Relaxed structures: P4/mmm MnPd(101) on P42/m La2Pd2O5(110)

2 cells of MnPd(101) on 1 of La2Pd2O5(110), with [010] along [001]; the film is strained by +3.0% and −1.3% in the plane and −0.9% along its normal. The learned potential PET-MAD placed the film on the substrate, for up to three pairs of terminations. DFT then relaxed up to 6 Å on each side of the interface, with the rest of the substrate held and the rest of the film rigid, and the same atoms of each slab alone.

The interface (20 La, 24 Mn, 50 O and 44 Pd atoms), relaxed in r2SCAN+rVV10:
138
Lattice="5.6108 0 0 0 9.4439 0 0 0 50.4" pbc="T T F"
O 1.453 3.623 7.388
O 4.158 3.625 7.388
La 5.61 8.304 7.542
Pd 2.804 5.053 7.782
O 1.409 6.567 8.167
O 4.201 6.567 8.163
La 2.806 1.966 8.416
Pd 0 3.375 8.719
O 1.38 9.398 8.916
O 4.235 9.397 8.925
Pd 5.609 6.077 9.567
La 2.805 7.661 9.878
O 1.378 2.851 10.169
O 4.235 2.854 10.169
Pd 2.804 4.278 10.548
La 0.001 0.751 10.839
O 1.435 5.715 10.987
O 4.174 5.717 10.986
O 1.434 8.496 11.957
O 4.178 8.498 11.959
La -0.001 3.983 12.105
Pd 2.805 0.453 12.485
O 1.36 1.863 12.868
O 4.251 1.863 12.868
La 2.805 6.471 13.094
Pd 0 8.094 13.381
O 1.403 4.722 13.834
O 4.208 4.722 13.834
Pd 0 1.349 14.288
La 2.805 2.973 14.575
O 1.36 7.581 14.801
O 4.251 7.581 14.801
Pd 2.805 8.991 15.184
La 0 5.462 15.583
O 1.445 0.966 15.697
O 4.165 0.966 15.697
O 1.445 3.756 16.694
O 4.165 3.756 16.694
La 0 8.704 16.808
Pd 2.805 5.175 17.207
O 1.36 6.585 17.59
O 4.251 6.585 17.59
La 2.805 1.748 17.816
Pd 0 3.372 18.103
O 1.403 0 18.556
O 4.208 0 18.556
Pd 0 6.072 19.009
La 2.805 7.695 19.297
O 1.36 2.859 19.523
O 4.251 2.859 19.523
Pd 2.805 4.269 19.906
La 0 0.74 20.305
O 1.445 5.688 20.419
O 4.165 5.688 20.419
O 1.445 8.478 21.416
O 4.165 8.478 21.416
La 0 3.982 21.53
Pd 2.805 0.453 21.929
O 1.36 1.863 22.312
O 4.251 1.863 22.312
La 2.805 6.471 22.538
Pd 0 8.094 22.825
O 1.403 4.722 23.278
O 4.208 4.722 23.278
Pd 0 1.349 23.731
La 2.805 2.973 24.019
O 1.36 7.581 24.244
O 4.251 7.581 24.244
Pd 2.805 8.991 24.628
La 5.609 5.474 25.014
O 1.43 0.945 25.149
O 4.18 0.947 25.149
O 1.449 3.777 26.098
O 4.15 3.782 26.099
La 5.609 8.659 26.309
Pd 2.796 5.184 26.663
O 1.357 6.585 27.101
O 4.228 6.59 27.096
La 2.808 1.719 27.183
Pd 5.605 3.417 27.479
O 1.406 9.432 28.084
O 4.205 9.432 28.09
Pd 5.593 6.039 28.521
O 1.417 2.873 28.817
O 4.188 2.879 28.828
La 2.798 7.606 28.851
Pd 2.792 4.252 29.403
La 0.004 1.141 29.51
O 1.431 5.691 29.886
O 4.136 5.699 29.894
Mn 1.288 5.612 31.83
Mn 4.117 5.612 31.843
Pd 2.682 3.182 32.087
Pd 5.486 3.166 32.136
Pd 2.682 8.009 32.089
Pd 5.49 8.042 32.073
Mn 1.32 0.833 32.299
Mn 4.036 0.838 32.253
Mn 1.288 3.792 34.236
Mn 4.075 3.795 34.24
Pd 2.687 6.102 34.171
Pd 5.493 6.095 34.164
Mn 1.275 8.454 34.294
Mn 4.091 8.461 34.286
Pd 2.685 1.44 34.399
Pd 5.482 1.422 34.386
Pd 2.68 4.357 36.486
Pd 5.486 4.357 36.481
Mn 1.279 6.697 36.456
Mn 4.085 6.697 36.452
Pd 2.681 9.062 36.515
Pd 5.486 9.061 36.517
Mn 1.274 2.006 36.558
Mn 4.086 2.007 36.561
Mn 1.276 0.227 38.726
Mn 4.082 0.227 38.726
Pd 2.679 2.588 38.726
Pd 5.485 2.588 38.726
Mn 1.276 4.949 38.726
Mn 4.082 4.949 38.726
Pd 2.679 7.31 38.726
Pd 5.485 7.31 38.726
Pd 2.679 0.775 40.935
Pd 5.485 0.775 40.935
Mn 1.276 3.136 40.935
Mn 4.082 3.136 40.935
Pd 2.679 5.497 40.935
Pd 5.485 5.497 40.935
Mn 1.276 7.858 40.935
Mn 4.082 7.858 40.935
Mn 1.276 1.323 43.145
Mn 4.082 1.323 43.145
Pd 2.679 3.684 43.145
Pd 5.485 3.684 43.145
Mn 1.276 6.045 43.145
Mn 4.082 6.045 43.145
Pd 2.679 8.406 43.145
Pd 5.485 8.406 43.145

The strained slab of P4/mmm MnPd(101) alone (24 Mn and 24 Pd atoms), relaxed in r2SCAN+rVV10:
48
Lattice="5.6108 0 0 0 9.4439 0 0 0 25.6" pbc="T T F"
Mn 1.175 0.703 7.227
Mn 3.98 0.703 7.227
Mn 1.175 5.426 7.227
Mn 3.98 5.426 7.227
Pd 2.577 3.087 7.294
Pd 5.383 3.087 7.294
Pd 2.577 7.809 7.294
Pd 5.383 7.809 7.294
Mn 1.175 3.634 9.434
Mn 3.98 3.634 9.434
Mn 1.175 8.356 9.434
Mn 3.98 8.356 9.434
Pd 2.577 1.262 9.475
Pd 5.383 1.262 9.475
Pd 2.577 5.984 9.475
Pd 5.383 5.984 9.475
Mn 1.175 1.82 11.688
Mn 3.98 1.82 11.688
Pd 2.577 4.18 11.682
Pd 5.383 4.18 11.682
Mn 1.175 6.542 11.688
Mn 3.98 6.542 11.688
Pd 2.577 8.902 11.682
Pd 5.383 8.902 11.682
Mn 1.175 0.05 13.905
Mn 3.98 0.05 13.905
Pd 2.577 2.411 13.905
Pd 5.383 2.411 13.905
Mn 1.175 4.772 13.905
Mn 3.98 4.772 13.905
Pd 2.577 7.133 13.905
Pd 5.383 7.133 13.905
Pd 2.577 0.598 16.114
Pd 5.383 0.598 16.114
Mn 1.175 2.959 16.114
Mn 3.98 2.959 16.114
Pd 2.577 5.32 16.114
Pd 5.383 5.32 16.114
Mn 1.175 7.681 16.114
Mn 3.98 7.681 16.114
Mn 1.175 1.146 18.324
Mn 3.98 1.146 18.324
Pd 2.577 3.507 18.324
Pd 5.383 3.507 18.324
Mn 1.175 5.868 18.324
Mn 3.98 5.868 18.324
Pd 2.577 8.229 18.324
Pd 5.383 8.229 18.324

The interface (20 La, 24 Mn, 50 O and 44 Pd atoms), relaxed in r2SCAN+rVV10:
138
Lattice="5.6108 0 0 0 9.4439 0 0 0 50.4" pbc="T T F"
La 5.61 5.403 6.999
O 1.379 3.662 7.61
O 4.235 3.664 7.609
Pd 2.806 5.02 8.103
O 1.386 6.418 8.507
O 4.229 6.42 8.504
La 2.805 1.714 8.84
Pd 0 3.331 9.095
O 1.459 0.063 9.518
O 4.153 0.066 9.524
Pd 5.61 6.051 9.986
La 2.808 7.794 10.155
O 1.374 2.885 10.501
O 4.239 2.888 10.501
Pd 2.805 4.304 10.868
La 0.002 0.679 11.166
O 1.433 5.707 11.369
O 4.176 5.708 11.369
O 1.452 8.47 12.367
O 4.162 8.474 12.367
La 5.61 3.951 12.49
Pd 2.805 0.453 12.868
O 1.36 1.863 13.251
O 4.251 1.863 13.251
La 2.805 6.471 13.477
Pd 0 8.094 13.764
O 1.403 4.722 14.217
O 4.208 4.722 14.217
Pd 0 1.349 14.67
La 2.805 2.973 14.957
O 1.36 7.581 15.183
O 4.251 7.581 15.183
Pd 2.805 8.991 15.567
La 0 5.462 15.966
O 1.445 0.966 16.08
O 4.165 0.966 16.08
O 1.445 3.756 17.076
O 4.165 3.756 17.076
La 0 8.704 17.191
Pd 2.805 5.175 17.59
O 1.36 6.585 17.973
O 4.251 6.585 17.973
La 2.805 1.748 18.199
Pd 0 3.372 18.486
O 1.403 0 18.939
O 4.208 0 18.939
Pd 0 6.072 19.392
La 2.805 7.695 19.679
O 1.36 2.859 19.905
O 4.251 2.859 19.905
Pd 2.805 4.269 20.289
La 0 0.74 20.688
O 1.445 5.688 20.802
O 4.165 5.688 20.802
O 1.445 8.478 21.798
O 4.165 8.478 21.798
La 0 3.982 21.913
Pd 2.805 0.453 22.311
O 1.36 1.863 22.695
O 4.251 1.863 22.695
La 2.805 6.471 22.921
Pd 0 8.094 23.208
O 1.403 4.722 23.661
O 4.208 4.722 23.661
Pd 0 1.349 24.114
La 2.805 2.973 24.401
O 1.36 7.581 24.627
O 4.251 7.581 24.627
Pd 2.805 8.991 25.011
La 0 5.474 25.396
O 1.43 0.945 25.532
O 4.18 0.945 25.532
O 1.455 3.778 26.48
O 4.156 3.778 26.479
La 0 8.662 26.698
Pd 2.805 5.184 27.039
O 1.369 6.586 27.473
O 4.242 6.586 27.473
La 2.805 1.722 27.572
Pd 0 3.417 27.861
O 1.406 9.432 28.476
O 4.204 9.432 28.476
Pd 0 6.044 28.897
O 1.417 2.882 29.205
O 4.194 2.882 29.205
La 2.805 7.602 29.227
Pd 2.805 4.267 29.777
La 0 1.145 29.902
O 1.449 5.705 30.27
O 4.161 5.705 30.27
Mn 1.383 5.737 32.224
Mn 4.224 5.737 32.224
Pd 2.803 3.316 32.524
Pd 2.803 8.16 32.498
Pd 5.608 8.183 32.483
Pd 5.608 3.286 32.57
Mn 1.443 1.008 32.722
Mn 4.163 1.008 32.721
Pd 2.803 5.243 34.591
Pd 5.609 5.242 34.599
Mn 1.396 7.541 34.634
Mn 4.21 7.541 34.634
Mn 1.412 2.865 34.722
Mn 4.194 2.865 34.722
Pd 5.608 0.462 34.845
Pd 2.803 0.45 34.87
Mn 1.402 4.647 36.876
Mn 4.204 4.647 36.876
Pd 2.803 6.989 36.908
Pd 5.608 6.986 36.911
Pd 2.803 2.285 36.971
Pd 5.608 2.287 36.961
Mn 1.395 9.333 37
Mn 4.211 9.333 37
Mn 1.4 1.671 39.162
Mn 4.206 1.671 39.162
Pd 2.803 4.032 39.162
Pd 5.608 4.032 39.162
Mn 1.4 6.393 39.162
Mn 4.206 6.393 39.162
Pd 2.803 8.754 39.162
Pd 5.608 8.754 39.162
Pd 2.803 1.123 41.371
Pd 5.608 1.123 41.371
Mn 1.4 3.484 41.371
Mn 4.206 3.484 41.371
Pd 2.803 5.845 41.371
Pd 5.608 5.845 41.371
Mn 1.4 8.206 41.371
Mn 4.206 8.206 41.371
Mn 1.4 0.575 43.581
Mn 4.206 0.575 43.581
Pd 2.803 2.936 43.581
Pd 5.608 2.936 43.581
Mn 1.4 5.297 43.581
Mn 4.206 5.297 43.581
Pd 2.803 7.658 43.581
Pd 5.608 7.658 43.581
